Relaxed surfaces of ZrCuSiAs (P4/nmm)

Miller indices refer to the conventional cell with roughly a = 3.7 Å, c = 9.7 Å. A slab's termination, or an adsorbate's site, needn't be the most stable one. Unless it was free, the lattice is the bulk crystal's, which may come from another functional.

A (001) slab (2 As, 2 Cu, 2 Si and 2 Zr atoms), relaxed in r2SCAN with the first 4 atoms held:
8
Lattice="3.6498 0 0 0 3.6498 0 0 0 23.0032" pbc="T T F"
Cu 2.737 0.912 6.374
Cu 0.912 2.737 6.374
As 0.912 0.912 7.981
Zr 2.737 2.737 8.953
Si 2.737 0.912 11.103
Si 0.912 2.737 11.103
Zr 0.912 0.912 13.302
As 2.737 2.737 14.153

A (001) slab with Cl added as an adsorbate (8 As, 1 Cl, 8 Cu, 8 Si and 8 Zr atoms), relaxed in r2SCAN with the first 16 atoms held:
33
Lattice="7.2996 0 0 0 7.2996 0 0 0 23.0032" pbc="T T F"
As 2.737 2.737 6.35
As 6.387 2.737 6.35
As 2.737 6.387 6.35
As 6.387 6.387 6.35
Zr 0.912 0.912 7.201
Zr 4.562 0.912 7.201
Zr 0.912 4.562 7.201
Zr 4.562 4.562 7.201
Si 2.737 0.912 9.4
Si 6.387 0.912 9.4
Si 0.912 2.737 9.4
Si 4.562 2.737 9.4
Si 2.737 4.562 9.4
Si 6.387 4.562 9.4
Si 0.912 6.387 9.4
Si 4.562 6.387 9.4
Zr 2.738 2.738 11.514
Zr 6.388 2.737 11.571
Zr 2.737 6.388 11.571
Zr 6.387 6.387 11.552
As 0.926 0.926 12.536
As 4.549 0.926 12.536
As 0.926 4.549 12.536
As 4.549 4.549 12.537
Cu 6.388 0.821 14.144
Cu 6.388 4.654 14.144
Cu 0.821 6.388 14.144
Cu 4.654 6.388 14.144
Cu 2.737 0.687 14.213
Cu 0.687 2.737 14.213
Cu 4.798 2.737 14.215
Cu 2.737 4.798 14.215
Cl 2.742 2.742 15.604

A (001) slab with Cl added as an adsorbate (8 As, 1 Cl, 8 Cu, 8 Si and 8 Zr atoms), relaxed in r2SCAN with the first 16 atoms held:
33
Lattice="7.2996 0 0 0 7.2996 0 0 0 23.0032" pbc="T T F"
As 2.737 2.737 6.35
As 6.387 2.737 6.35
As 2.737 6.387 6.35
As 6.387 6.387 6.35
Zr 0.912 0.912 7.201
Zr 4.562 0.912 7.201
Zr 0.912 4.562 7.201
Zr 4.562 4.562 7.201
Si 2.737 0.912 9.4
Si 6.387 0.912 9.4
Si 0.912 2.737 9.4
Si 4.562 2.737 9.4
Si 2.737 4.562 9.4
Si 6.387 4.562 9.4
Si 0.912 6.387 9.4
Si 4.562 6.387 9.4
Zr 2.734 2.734 11.547
Zr 6.391 2.734 11.547
Zr 2.734 6.391 11.547
Zr 6.391 6.391 11.547
As 0.912 0.912 12.439
As 4.562 4.562 12.505
As 4.562 0.912 12.554
As 0.912 4.562 12.554
Cu 4.562 2.756 14.112
Cu 2.756 4.562 14.112
Cu 6.369 4.562 14.112
Cu 4.562 6.369 14.112
Cu 2.759 0.912 14.174
Cu 6.365 0.912 14.174
Cu 0.912 2.759 14.174
Cu 0.912 6.365 14.174
Cl 0.912 0.912 15.835

A (001) slab (8 As, 8 Cu, 8 Si and 8 Zr atoms), relaxed in r2SCAN with the first 16 atoms held:
32
Lattice="7.2996 0 0 0 7.2996 0 0 0 23.0032" pbc="T T F"
As 2.737 2.737 6.35
As 6.387 2.737 6.35
As 2.737 6.387 6.35
As 6.387 6.387 6.35
Zr 0.912 0.912 7.201
Zr 4.562 0.912 7.201
Zr 0.912 4.562 7.201
Zr 4.562 4.562 7.201
Si 2.737 0.912 9.4
Si 6.387 0.912 9.4
Si 0.912 2.737 9.4
Si 4.562 2.737 9.4
Si 2.737 4.562 9.4
Si 6.387 4.562 9.4
Si 0.912 6.387 9.4
Si 4.562 6.387 9.4
Zr 2.737 2.737 11.541
Zr 6.387 2.737 11.538
Zr 2.737 6.387 11.538
Zr 6.387 6.387 11.546
As 0.913 0.913 12.526
As 4.562 0.912 12.525
As 0.912 4.562 12.525
As 4.563 4.563 12.525
Cu 2.737 0.885 14.122
Cu 6.387 0.899 14.139
Cu 0.885 2.737 14.122
Cu 4.588 2.737 14.121
Cu 2.737 4.588 14.121
Cu 6.387 4.576 14.138
Cu 0.899 6.387 14.139
Cu 4.576 6.387 14.138
